Relaxed surfaces of PtFe2Ni2Co (P4/mmm)

Miller indices refer to the conventional cell with roughly a = 2.6 Å, c = 10.7 Å. A slab's termination, or an adsorbate's site, needn't be the most stable one. Unless it was free, the lattice is the bulk crystal's, which may come from another functional.

A (103) slab (5 Co, 10 Fe, 10 Ni and 5 Pt atoms, net moment 49.6 μB), relaxed in r2SCAN:
30
Lattice="2.6063 0 0 0 13.1928 0 0 0 22.8268" pbc="T T F"
Fe 1.303 6.182 7.04
Pt 0 8.622 7.069
Ni 0 3.992 7.311
Fe 1.303 10.882 7.31
Ni 0 12.979 7.448
Co 1.303 1.881 7.453
Pt 0 6.927 9.178
Fe 1.303 4.595 9.26
Fe 1.303 9.276 9.312
Co 1.303 0.364 9.394
Ni 0 2.459 9.402
Ni 0 11.441 9.387
Ni 0 0.973 11.432
Pt 0 5.47 11.413
Fe 1.303 7.817 11.366
Ni 0 9.966 11.395
Co 1.303 12.066 11.413
Fe 1.303 3.123 11.461
Ni 0 8.481 13.424
Co 1.303 10.575 13.433
Ni 0 12.691 13.44
Fe 1.303 1.663 13.515
Pt 0 4.012 13.649
Fe 1.303 6.344 13.567
Co 1.303 9.058 15.374
Ni 0 11.153 15.379
Fe 1.303 0.058 15.517
Ni 0 6.948 15.516
Pt 0 2.317 15.757
Fe 1.303 4.758 15.787

A (001) slab (2 Co, 4 Fe, 4 Ni and 2 Pt atoms, net moment 20 μB), relaxed in r2SCAN with the first 4 atoms held:
12
Lattice="2.6063 0 0 0 5.2125 0 0 0 22.8981" pbc="T T F"
Co 1.303 1.303 10.475
Co 1.303 3.909 10.475
Ni 0 0 12.115
Ni 0 2.606 12.115
Fe 1.303 1.304 7.131
Fe 1.303 3.909 7.131
Ni 0 0 8.82
Ni 0 2.606 8.82
Fe 1.303 1.29 13.822
Fe 1.303 3.923 13.822
Pt 0 0 15.767
Pt 1.303 2.606 15.948

A (101) slab (5 Co, 10 Fe, 10 Ni and 5 Pt atoms, net moment 49.7 μB), relaxed in r2SCAN:
30
Lattice="2.6063 0 0 0 10.9411 0 0 0 26.0949" pbc="T T F"
Fe 1.303 1.593 7.383
Ni 0 6.644 7.359
Pt 0 10.348 7.841
Co 1.303 4.793 8.202
Fe 1.303 8.151 8.702
Ni 0 2.898 8.96
Fe 1.303 0.873 9.695
Ni 0 6.171 9.726
Pt 0 9.617 10.455
Co 1.303 4.219 10.583
Ni 0 2.284 11.405
Fe 1.303 7.48 11.395
Fe 1.303 0.306 12.222
Ni 0 5.514 12.215
Co 1.303 3.608 13.047
Pt 0 9.079 13.047
Ni 0 1.702 13.88
Fe 1.303 6.91 13.873
Ni 0 4.932 14.69
Fe 1.303 10.677 14.7
Co 1.303 2.997 15.512
Pt 0 8.54 15.64
Ni 0 1.045 16.369
Fe 1.303 6.343 16.4
Ni 0 4.319 17.135
Fe 1.303 10.007 17.393
Co 1.303 2.423 17.893
Pt 0 7.81 18.254
Ni 0 0.572 18.736
Fe 1.303 5.624 18.712
